Relaxed structures: R-3m Sb2Te3(0001) on P-3m1 Li2CeP2(0001)

1 cell of Sb2Te3(0001) on 1 of Li2CeP2(0001), with [11-20] along [11-20]; the film is strained by −3.3% and −3.3% in the plane and +3.5% along its normal. The learned potential PET-MAD placed the film on the substrate, for up to three pairs of terminations. DFT then relaxed up to 6 Å on each side of the interface, with the rest of the substrate held and the rest of the film rigid, and the same atoms of each slab alone.

The interface (4 Ce, 8 Li, 8 P, 6 Sb and 9 Te atoms), relaxed in r2SCAN+rVV10:
35
Lattice="4.1392 0 0 -2.0696 3.5847 0 0 0 69.12" pbc="T T F"
Li 2.075 1.203 6.555
P 0.005 2.396 7.409
Ce 0.007 0.005 8.956
P 2.073 1.197 10.482
Li 0 2.39 11.435
Li 2.07 1.195 13.036
P 0 2.39 14.013
Ce 0 0 15.55
P 2.07 1.195 17.088
Li 0 2.39 18.065
Li 2.07 1.195 19.665
P 0 2.39 20.642
Ce 0 0 22.18
P 2.07 1.195 23.717
Li 0 2.39 24.694
Li 2.07 1.195 26.294
P 0 2.387 27.263
Ce 2.069 3.581 28.785
P 2.069 1.189 30.327
Li -0.001 2.383 31.278
Te 2.063 3.561 33.485
Sb -0.004 2.364 35.276
Te 2.07 1.17 37.311
Sb 2.074 3.556 39.35
Te 0.004 2.361 41.109
Te 2.074 1.166 44.243
Sb 2.075 3.555 46.001
Te 0.003 2.361 48.048
Sb 2.074 1.166 50.092
Te 2.073 3.556 51.851
Te 0.004 2.361 54.985
Sb 2.075 1.165 56.743
Te 2.073 3.556 58.781
Sb 0.005 2.362 60.823
Te 2.072 1.164 62.578

The strained slab of R-3m Sb2Te3(0001) alone (6 Sb and 9 Te atoms), relaxed in r2SCAN+rVV10:
15
Lattice="4.1392 0 0 -2.0696 3.5847 0 0 0 43.2" pbc="T T F"
Te 2.073 3.562 7.073
Sb 0.008 2.367 8.826
Te 2.075 1.169 10.863
Sb 2.072 3.556 12.898
Te 0.001 2.361 14.657
Te 2.071 1.166 17.792
Sb 2.073 3.555 19.549
Te 0.001 2.361 21.596
Sb 2.072 1.166 23.64
Te 2.071 3.556 25.399
Te 0.001 2.361 28.534
Sb 2.073 1.165 30.291
Te 2.07 3.556 32.329
Sb 0.002 2.362 34.371
Te 2.07 1.164 36.127
